Relaxed structures: amorphous Ti0.6La0.4O1.54N0.17 on 4H-SiC

The learned potential PET-MAD made the insulator by melting and quenching. DFT then relaxed each cell, the stacks only partly.

A periodic stack with two interfaces, and hydrogen caps where the channel is cut (C120H24La14N8O63Si120Ti21), relaxed in r2SCAN:
370
Lattice="9.2284 5.328 0 -9.2284 5.328 0 0 0 44.0448" pbc="T T T"
Si 1.554 2.646 0.025
Si -6.151 5.335 0.031
Si 0.02 5.256 0.002
Si 6.139 5.33 0.045
Si 9.167 5.322 0.025
Si -1.507 7.946 0.047
Si -4.55 8.003 0.011
Si 3.082 5.275 0.055
C -1.565 4.42 0.534
C -3.077 1.787 0.624
C -0.007 1.776 0.612
C -4.607 4.465 0.612
C -6.12 7.11 0.605
C 0.025 7.055 0.642
C 3.094 7.093 0.57
C -1.56 9.738 0.645
C 1.522 9.765 0.613
C 1.546 4.41 0.677
C 4.622 4.434 0.657
C -3.054 7.092 0.659
Si -3.075 1.782 2.508
Si -0.004 1.778 2.508
Si -4.608 4.447 2.504
Si -1.548 4.435 2.479
Si 1.538 4.436 2.538
Si 4.618 4.437 2.532
Si -6.143 7.105 2.51
Si -3.073 7.098 2.522
Si 0.007 7.091 2.52
Si 3.08 7.102 2.494
Si -1.543 9.76 2.525
Si 1.532 9.766 2.511
C -1.538 0.888 3.142
C 1.538 0.888 3.142
C -6.152 3.552 3.142
C -3.076 3.552 3.142
C 0 3.552 3.142
C 3.076 3.552 3.142
C 6.152 3.552 3.142
C -4.614 6.216 3.142
C -1.538 6.216 3.142
C 1.538 6.216 3.142
C 4.614 6.216 3.142
C 0 8.88 3.142
Si -1.538 0.888 5.036
Si 1.538 0.888 5.036
Si -6.152 3.552 5.036
Si -3.076 3.552 5.036
Si 0 3.552 5.036
Si 3.076 3.552 5.036
Si 6.152 3.552 5.036
Si -4.614 6.216 5.036
Si -1.538 6.216 5.036
Si 1.538 6.216 5.036
Si 4.614 6.216 5.036
Si 0 8.88 5.036
C -3.076 1.776 5.666
C 0 1.776 5.666
C 3.076 1.776 5.666
C -7.69 4.44 5.666
C -4.614 4.44 5.666
C -1.538 4.44 5.666
C 1.538 4.44 5.666
C 4.614 4.44 5.666
C 7.69 4.44 5.666
C -3.076 7.104 5.666
C 0 7.104 5.666
C 3.076 7.104 5.666
Si -3.076 1.776 7.554
Si 0 1.776 7.554
Si 3.076 1.776 7.554
Si -7.69 4.44 7.554
Si -4.614 4.44 7.554
Si -1.538 4.44 7.554
Si 1.538 4.44 7.554
Si 4.614 4.44 7.554
Si 7.69 4.44 7.554
Si -3.076 7.104 7.554
Si 0 7.104 7.554
Si 3.076 7.104 7.554
C 0 0 8.178
C -4.614 2.664 8.178
C -1.538 2.664 8.178
C 1.538 2.664 8.178
C 4.614 2.664 8.178
C -6.152 5.328 8.178
C -3.076 5.328 8.178
C 0 5.328 8.178
C 3.076 5.328 8.178
C 6.152 5.328 8.178
C -1.538 7.992 8.178
C 1.538 7.992 8.178
Si 0 0 10.071
Si -4.614 2.664 10.071
Si -1.538 2.664 10.071
Si 1.538 2.664 10.071
Si 4.614 2.664 10.071
Si -6.152 5.328 10.071
Si -3.076 5.328 10.071
Si 0 5.328 10.071
Si 3.076 5.328 10.071
Si 6.152 5.328 10.071
Si -1.538 7.992 10.071
Si 1.538 7.992 10.071
C -3.076 1.776 10.702
C 0 1.776 10.702
C 3.076 1.776 10.702
C -7.69 4.44 10.702
C -4.614 4.44 10.702
C -1.538 4.44 10.702
C 1.538 4.44 10.702
C 4.614 4.44 10.702
C 7.69 4.44 10.702
C -3.076 7.104 10.702
C 0 7.104 10.702
C 3.076 7.104 10.702
H -3.076 1.776 11.772
H 0 1.776 11.772
H 3.076 1.776 11.772
H -7.69 4.44 11.772
H -4.614 4.44 11.772
H -1.538 4.44 11.772
H 1.538 4.44 11.772
H 4.614 4.44 11.772
H 7.69 4.44 11.772
H -3.076 7.104 11.772
H 0 7.104 11.772
H 3.076 7.104 11.772
H -3.076 1.776 15.632
H 0 1.776 15.632
H 3.076 1.776 15.632
H -7.69 4.44 15.632
H -4.614 4.44 15.632
H -1.538 4.44 15.632
H 1.538 4.44 15.632
H 4.614 4.44 15.632
H 7.69 4.44 15.632
H -3.076 7.104 15.632
H 0 7.104 15.632
H 3.076 7.104 15.632
C -3.076 1.776 16.702
C 0 1.776 16.702
C 3.076 1.776 16.702
C -7.69 4.44 16.702
C -4.614 4.44 16.702
C -1.538 4.44 16.702
C 1.538 4.44 16.702
C 4.614 4.44 16.702
C 7.69 4.44 16.702
C -3.076 7.104 16.702
C 0 7.104 16.702
C 3.076 7.104 16.702
Si 0 0 17.333
Si -4.614 2.664 17.333
Si -1.538 2.664 17.333
Si 1.538 2.664 17.333
Si 4.614 2.664 17.333
Si -6.152 5.328 17.333
Si -3.076 5.328 17.333
Si 0 5.328 17.333
Si 3.076 5.328 17.333
Si 6.152 5.328 17.333
Si -1.538 7.992 17.333
Si 1.538 7.992 17.333
C 0 0 19.227
C -4.614 2.664 19.227
C -1.538 2.664 19.227
C 1.538 2.664 19.227
C 4.614 2.664 19.227
C -6.152 5.328 19.227
C -3.076 5.328 19.227
C 0 5.328 19.227
C 3.076 5.328 19.227
C 6.152 5.328 19.227
C -1.538 7.992 19.227
C 1.538 7.992 19.227
Si -3.076 1.776 19.85
Si 0 1.776 19.85
Si 3.076 1.776 19.85
Si -7.69 4.44 19.85
Si -4.614 4.44 19.85
Si -1.538 4.44 19.85
Si 1.538 4.44 19.85
Si 4.614 4.44 19.85
Si 7.69 4.44 19.85
Si -3.076 7.104 19.85
Si 0 7.104 19.85
Si 3.076 7.104 19.85
C -3.076 1.776 21.738
C 0 1.776 21.738
C 3.076 1.776 21.738
C -7.69 4.44 21.738
C -4.614 4.44 21.738
C -1.538 4.44 21.738
C 1.538 4.44 21.738
C 4.614 4.44 21.738
C 7.69 4.44 21.738
C -3.076 7.104 21.738
C 0 7.104 21.738
C 3.076 7.104 21.738
Si -1.538 0.888 22.369
Si 1.538 0.888 22.369
Si -6.152 3.552 22.369
Si -3.076 3.552 22.369
Si 0 3.552 22.369
Si 3.076 3.552 22.369
Si 6.152 3.552 22.369
Si -4.614 6.216 22.369
Si -1.538 6.216 22.369
Si 1.538 6.216 22.369
Si 4.614 6.216 22.369
Si 0 8.88 22.369
C -1.538 0.888 24.262
C 1.538 0.888 24.262
C -6.152 3.552 24.262
C -3.076 3.552 24.262
C 0 3.552 24.262
C 3.076 3.552 24.262
C 6.152 3.552 24.262
C -4.614 6.216 24.262
C -1.538 6.216 24.262
C 1.538 6.216 24.262
C 4.614 6.216 24.262
C 0 8.88 24.262
Si -3.082 1.781 24.881
Si 0.001 1.784 24.922
Si 3.079 1.777 24.891
Si -7.688 4.444 24.925
Si -4.612 4.44 24.897
Si -1.542 4.434 24.884
Si 1.545 4.435 24.89
Si 4.611 4.44 24.889
Si 7.695 4.447 24.868
Si -3.081 7.102 24.878
Si 0.001 7.095 24.904
Si 3.066 7.104 24.879
C 7.699 4.467 26.736
C 3.034 7.11 26.745
C -4.609 4.439 26.785
C -1.546 4.426 26.752
C 1.565 4.43 26.763
C 4.608 4.453 26.782
C -6.134 7.111 26.766
C -3.087 7.11 26.758
C -0.014 7.08 26.833
C 6.117 7.119 26.755
C -0.001 1.808 26.857
C -7.688 4.46 26.88
Si 6.144 5.356 27.344
Si -1.566 8.018 27.306
Si -0.024 0.033 27.445
Si -1.602 2.675 27.427
Si 1.602 2.679 27.45
Si 4.615 2.684 27.393
Si 0.009 5.238 27.398
Si -3.053 5.323 27.4
Si 3.07 5.35 27.398
Si -6.101 5.365 27.448
Si 1.523 7.983 27.442
Si 4.556 7.981 27.371
O 0.025 4.977 29
O 3.081 5.445 29.034
O 6.242 5.36 28.967
O 4.35 7.91 28.993
O -1.646 8.165 28.961
O -1.77 2.674 29.066
O 1.77 2.689 29.087
N -3.028 5.369 29.128
O 9.071 5.367 29.13
O -5.938 5.501 29.085
O 1.521 7.928 29.119
O -4.595 7.992 29.058
Ti 7.486 4.399 29.964
Ti -4.177 6.374 30.029
Ti 2.837 7.059 30.282
La 0.026 2.812 30.478
La -0.665 6.529 30.498
La -3.569 3.26 30.707
La -7.496 4.821 30.782
La 3.627 4.069 30.918
O 1.621 6.11 31.326
O 4.522 6.414 31.326
O 3.022 8.461 31.341
O -0.517 9.064 31.26
N 6.181 4.376 31.421
O -4.632 5.183 31.41
O -2.905 7.098 31.362
N -0.769 4.443 31.98
O 0.593 1.112 32.229
O 3.692 2.161 32.223
O -2.143 1.95 32.48
Ti 5.828 5.817 32.536
Ti -2.039 8.418 32.619
O 1.904 4.083 32.937
Ti -4.256 6.312 32.932
O -0.677 7.094 33.036
Ti 0.913 5.565 33.18
Ti -1.482 3.802 33.478
Ti -0.561 0.792 33.606
O 7.251 4.864 33.715
O -2.911 4.97 33.74
O 4.56 5.281 33.812
N -3.12 7.634 33.941
O -5.493 5.687 34.118
O 1.927 6.648 34.247
La 2.276 2.215 34.325
O -0.464 2.335 34.602
O -8.635 5.083 34.616
N -0.388 4.945 34.674
O -4.398 2.625 34.793
Ti -1.691 6.501 34.751
Ti 3.685 6.61 34.832
La 5.586 3.966 35.666
O -0.889 8.025 35.737
La -4.558 4.644 35.946
O 3.851 2.391 35.986
Ti 0.638 9.15 35.983
O 2.391 8.798 36.229
Ti -0.14 3.878 36.345
O -2.585 6 36.281
O 3.833 5.711 36.381
O 1.566 3.594 36.526
O -8.634 5.184 37.316
O -0.984 2.542 37.413
O 6.974 5.217 37.578
O -0.249 5.121 37.719
O 0.718 7.964 37.935
O -3.651 8.464 37.857
Ti -0.795 0.85 38.027
O -5.772 5.244 38.029
La 2.063 5.808 37.989
La -1.604 7.186 38.087
La 3.38 2.329 38.234
Ti 2.185 9.157 38.307
O 3.296 7.9 38.953
O -3.047 4.154 39.132
Ti 5.832 4.614 39.059
O 4.006 4.734 39.291
O 1.546 3.502 39.737
La -1.067 3.781 39.727
O -0.591 1.213 39.787
O -7.479 4.587 39.989
O 6.14 6.252 40.01
O -4.163 6.861 39.987
O -2.414 8.925 40.205
O -1.306 6.412 40.27
La -4.702 4.693 40.446
O 1.533 6.04 40.354
La 4.008 6.598 40.91
Ti -3.013 7.405 41.287
Ti 1.709 4.222 41.385
Ti 7.561 6.13 41.4
Ti 0.146 6.726 41.413
Ti 1.391 9.841 41.731
O -1.566 2.438 42.294
N 0.173 5.106 42.313
N 9.024 5.297 42.339
O -3.18 5.574 42.304
N 1.424 8.034 42.286
O 1.595 2.719 42.436
O -4.553 2.87 42.386
O 3.087 5.081 42.449
O -6.279 5.298 42.424
O -4.288 8.078 42.439
O 6.149 5.444 42.455
O -1.403 7.737 42.464
Si -3.094 5.369 43.947
Si -1.548 2.633 43.978
Si -4.593 2.71 44.01
Si 1.53 7.967 44.02

A periodic stack with two interfaces, and hydrogen caps where the channel is cut (C120H24La14N8O63Si120Ti21), relaxed in r2SCAN:
370
Lattice="9.2284 5.328 0 -9.2284 5.328 0 0 0 44.3038" pbc="T T T"
Si -4.638 2.714 -0.004
Si 1.525 2.652 0.021
Si -3.071 5.338 0.008
Si 6.072 5.383 0.003
Si -1.577 2.691 0.074
Si -0.021 5.334 0.063
Si 3.038 5.307 0.096
C -7.706 4.462 0.536
C -3.103 1.812 0.644
C -0.03 1.78 0.628
C 3.078 1.789 0.586
C -4.632 4.474 0.626
C 7.652 4.462 0.56
C -3.083 7.12 0.625
C -0.013 7.118 0.623
C 3.046 7.113 0.601
C -1.544 4.447 0.668
C 1.503 4.428 0.67
C 4.59 4.448 0.651
Si -3.081 1.783 2.524
Si -0.004 1.773 2.522
Si -7.691 4.444 2.476
Si -4.619 4.449 2.503
Si -1.54 4.44 2.539
Si 1.531 4.434 2.542
Si 4.612 4.437 2.524
Si 7.684 4.443 2.49
Si -6.148 7.103 2.492
Si -3.078 7.106 2.506
Si -0.001 7.107 2.513
Si 3.069 7.108 2.504
C -1.538 0.888 3.142
C 1.538 0.888 3.142
C -6.152 3.552 3.142
C -3.076 3.552 3.142
C 0 3.552 3.142
C 3.076 3.552 3.142
C 6.152 3.552 3.142
C -4.614 6.216 3.142
C -1.538 6.216 3.142
C 1.538 6.216 3.142
C 4.614 6.216 3.142
C 0 8.88 3.142
Si -1.538 0.888 5.036
Si 1.538 0.888 5.036
Si -6.152 3.552 5.036
Si -3.076 3.552 5.036
Si 0 3.552 5.036
Si 3.076 3.552 5.036
Si 6.152 3.552 5.036
Si -4.614 6.216 5.036
Si -1.538 6.216 5.036
Si 1.538 6.216 5.036
Si 4.614 6.216 5.036
Si 0 8.88 5.036
C -3.076 1.776 5.666
C 0 1.776 5.666
C 3.076 1.776 5.666
C -7.69 4.44 5.666
C -4.614 4.44 5.666
C -1.538 4.44 5.666
C 1.538 4.44 5.666
C 4.614 4.44 5.666
C 7.69 4.44 5.666
C -3.076 7.104 5.666
C 0 7.104 5.666
C 3.076 7.104 5.666
Si -3.076 1.776 7.554
Si 0 1.776 7.554
Si 3.076 1.776 7.554
Si -7.69 4.44 7.554
Si -4.614 4.44 7.554
Si -1.538 4.44 7.554
Si 1.538 4.44 7.554
Si 4.614 4.44 7.554
Si 7.69 4.44 7.554
Si -3.076 7.104 7.554
Si 0 7.104 7.554
Si 3.076 7.104 7.554
C 0 0 8.178
C -4.614 2.664 8.178
C -1.538 2.664 8.178
C 1.538 2.664 8.178
C 4.614 2.664 8.178
C -6.152 5.328 8.178
C -3.076 5.328 8.178
C 0 5.328 8.178
C 3.076 5.328 8.178
C 6.152 5.328 8.178
C -1.538 7.992 8.178
C 1.538 7.992 8.178
Si 0 0 10.071
Si -4.614 2.664 10.071
Si -1.538 2.664 10.071
Si 1.538 2.664 10.071
Si 4.614 2.664 10.071
Si -6.152 5.328 10.071
Si -3.076 5.328 10.071
Si 0 5.328 10.071
Si 3.076 5.328 10.071
Si 6.152 5.328 10.071
Si -1.538 7.992 10.071
Si 1.538 7.992 10.071
C -3.076 1.776 10.702
C 0 1.776 10.702
C 3.076 1.776 10.702
C -7.69 4.44 10.702
C -4.614 4.44 10.702
C -1.538 4.44 10.702
C 1.538 4.44 10.702
C 4.614 4.44 10.702
C 7.69 4.44 10.702
C -3.076 7.104 10.702
C 0 7.104 10.702
C 3.076 7.104 10.702
H -3.076 1.776 11.772
H 0 1.776 11.772
H 3.076 1.776 11.772
H -7.69 4.44 11.772
H -4.614 4.44 11.772
H -1.538 4.44 11.772
H 1.538 4.44 11.772
H 4.614 4.44 11.772
H 7.69 4.44 11.772
H -3.076 7.104 11.772
H 0 7.104 11.772
H 3.076 7.104 11.772
H -3.076 1.776 15.632
H 0 1.776 15.632
H 3.076 1.776 15.632
H -7.69 4.44 15.632
H -4.614 4.44 15.632
H -1.538 4.44 15.632
H 1.538 4.44 15.632
H 4.614 4.44 15.632
H 7.69 4.44 15.632
H -3.076 7.104 15.632
H 0 7.104 15.632
H 3.076 7.104 15.632
C -3.076 1.776 16.702
C 0 1.776 16.702
C 3.076 1.776 16.702
C -7.69 4.44 16.702
C -4.614 4.44 16.702
C -1.538 4.44 16.702
C 1.538 4.44 16.702
C 4.614 4.44 16.702
C 7.69 4.44 16.702
C -3.076 7.104 16.702
C 0 7.104 16.702
C 3.076 7.104 16.702
Si 0 0 17.333
Si -4.614 2.664 17.333
Si -1.538 2.664 17.333
Si 1.538 2.664 17.333
Si 4.614 2.664 17.333
Si -6.152 5.328 17.333
Si -3.076 5.328 17.333
Si 0 5.328 17.333
Si 3.076 5.328 17.333
Si 6.152 5.328 17.333
Si -1.538 7.992 17.333
Si 1.538 7.992 17.333
C 0 0 19.227
C -4.614 2.664 19.227
C -1.538 2.664 19.227
C 1.538 2.664 19.227
C 4.614 2.664 19.227
C -6.152 5.328 19.227
C -3.076 5.328 19.227
C 0 5.328 19.227
C 3.076 5.328 19.227
C 6.152 5.328 19.227
C -1.538 7.992 19.227
C 1.538 7.992 19.227
Si -3.076 1.776 19.85
Si 0 1.776 19.85
Si 3.076 1.776 19.85
Si -7.69 4.44 19.85
Si -4.614 4.44 19.85
Si -1.538 4.44 19.85
Si 1.538 4.44 19.85
Si 4.614 4.44 19.85
Si 7.69 4.44 19.85
Si -3.076 7.104 19.85
Si 0 7.104 19.85
Si 3.076 7.104 19.85
C -3.076 1.776 21.738
C 0 1.776 21.738
C 3.076 1.776 21.738
C -7.69 4.44 21.738
C -4.614 4.44 21.738
C -1.538 4.44 21.738
C 1.538 4.44 21.738
C 4.614 4.44 21.738
C 7.69 4.44 21.738
C -3.076 7.104 21.738
C 0 7.104 21.738
C 3.076 7.104 21.738
Si -1.538 0.888 22.369
Si 1.538 0.888 22.369
Si -6.152 3.552 22.369
Si -3.076 3.552 22.369
Si 0 3.552 22.369
Si 3.076 3.552 22.369
Si 6.152 3.552 22.369
Si -4.614 6.216 22.369
Si -1.538 6.216 22.369
Si 1.538 6.216 22.369
Si 4.614 6.216 22.369
Si 0 8.88 22.369
C -1.538 0.888 24.262
C 1.538 0.888 24.262
C -6.152 3.552 24.262
C -3.076 3.552 24.262
C 0 3.552 24.262
C 3.076 3.552 24.262
C 6.152 3.552 24.262
C -4.614 6.216 24.262
C -1.538 6.216 24.262
C 1.538 6.216 24.262
C 4.614 6.216 24.262
C 0 8.88 24.262
Si -0.007 1.768 24.92
Si 3.076 1.779 24.891
Si -7.691 4.444 24.882
Si -4.609 4.44 24.87
Si -1.532 4.44 24.912
Si 1.534 4.432 24.892
Si 4.621 4.429 24.898
Si 7.691 4.442 24.912
Si -3.071 7.099 24.895
Si 0 7.104 24.883
Si 3.087 7.097 24.872
Si 6.165 7.093 24.903
C -4.596 4.432 26.744
C -0.007 1.746 26.827
C -7.664 4.439 26.771
C -1.514 4.44 26.823
C 1.533 4.416 26.773
C 4.632 4.404 26.794
C -6.147 7.101 26.777
C -3.054 7.079 26.782
C 0.027 7.102 26.762
C 3.12 7.077 26.78
C 6.187 7.074 26.803
C -1.523 9.757 26.783
Si -4.545 2.669 27.32
Si 3.083 5.253 27.339
Si 1.562 7.992 27.292
Si 1.528 2.635 27.432
Si -6.129 5.329 27.365
Si -3.064 5.309 27.404
Si -4.595 7.953 27.392
Si -1.507 7.986 27.419
Si -1.529 2.664 27.456
Si 6.17 5.278 27.514
Si 0.03 5.351 27.454
Si 0.016 10.607 27.467
O 1.463 2.638 29.048
O -4.526 2.676 29.018
O 3.042 5.316 29.011
O -5.975 5.421 28.996
O 1.738 7.966 28.958
O -1.654 2.741 29.124
O -3.229 5.194 29.064
O 0.116 5.445 29.074
O -4.484 7.822 29.061
N -1.489 7.984 29.121
O 0.088 10.484 29.093
N 6.145 5.119 29.218
Ti 3.192 7.021 29.607
Ti -2.85 8.75 30.012
Ti -4.741 6.154 30.118
Ti -3.143 3.588 30.357
La 0.806 3.982 30.616
La -1.224 0.867 30.666
La 0.274 8.337 30.78
N -4.435 4.522 31.293
O 2.783 6.902 31.285
O -3.281 7.084 31.261
O -1.808 9.44 31.43
O -3.229 2.073 31.52
O -1.685 4.43 31.457
O -5.957 6.63 31.514
O 2.793 3.936 31.912
O -7.628 4.418 32.08
Ti -2.186 6.027 32.219
O 0.136 2.056 32.397
Ti -5.959 4.867 32.404
La 4.344 5.463 32.49
O -0.638 7.01 32.763
Ti 3.147 2.503 33.021
O 4.634 3.211 33.697
La -3.201 3.109 33.757
O -5.56 3.618 33.828
O -2.815 5.564 33.839
O -5.857 6.05 34
Ti 0.142 1.854 34.165
O 1.832 2.916 34.32
O 2.638 5.607 34.297
O -1.565 0.982 34.369
O 5.242 6.159 34.598
Ti -0.34 7.494 34.575
O -0.56 3.456 35.004
Ti -6.885 4.525 34.971
O -8.218 5.759 35.017
O 1.142 8.366 34.955
Ti 1.353 4.571 35.147
O -1.74 8.608 35.34
O -0.1 5.896 35.38
La -3.947 6.92 35.444
Ti 6.84 5.147 35.533
Ti 3.756 5.752 35.849
O -3.225 3.777 36.067
Ti -1.602 4.407 36.399
O 5.206 4.564 36.475
O -6.154 4.564 36.638
N 2.306 4.673 36.679
O 3.642 7.218 36.88
O 7.664 5.641 37.116
O -2.052 6.096 37.098
O -5.321 7.112 37.225
O 1.216 2.035 37.859
N -1.205 3.234 37.866
Ti -6.704 6.047 37.923
Ti 2.246 8.349 37.861
O 0.81 7.151 37.97
La -1.216 8.126 38.096
Ti -0.479 1.529 38.18
O 1.166 9.945 38.277
La -3.736 2.678 38.361
La 4.218 3.816 38.517
La 0.663 4.92 38.708
N 3.173 8.348 39.378
O -3.135 8.291 39.525
O 5.341 5.881 39.565
O -6.166 6.14 39.622
O -0.535 1.026 40.018
O 2.563 4.092 40.108
O -3.154 3.999 40.203
O -0.271 8.547 40.337
O -1.306 6.036 40.378
O -0.058 3.607 40.678
O 1.316 6.143 40.686
La -7.512 4.519 40.844
La 7.012 4.574 41.056
La -4.258 6.446 41.097
La 3.817 6.709 41.197
Ti -1.881 4.434 41.388
Ti -0.155 7.063 41.441
Ti 1.58 4.356 41.646
Ti -0.116 2.017 41.706
O -0.116 0.201 42.573
N 1.399 2.655 42.579
N -2.906 5.264 42.624
O -6.092 5.402 42.563
O -1.458 7.961 42.637
O 1.405 7.982 42.577
O -4.49 8.055 42.635
O -1.541 2.736 42.669
O -4.682 2.767 42.698
O 0.003 5.32 42.7
O 5.886 5.516 42.691
O 2.883 5.151 42.755
Si -6.138 5.354 44.204
Si 1.508 8 44.237
Si -0.037 0.026 44.261
Si 4.625 2.692 44.256
Si -1.557 7.988 44.29
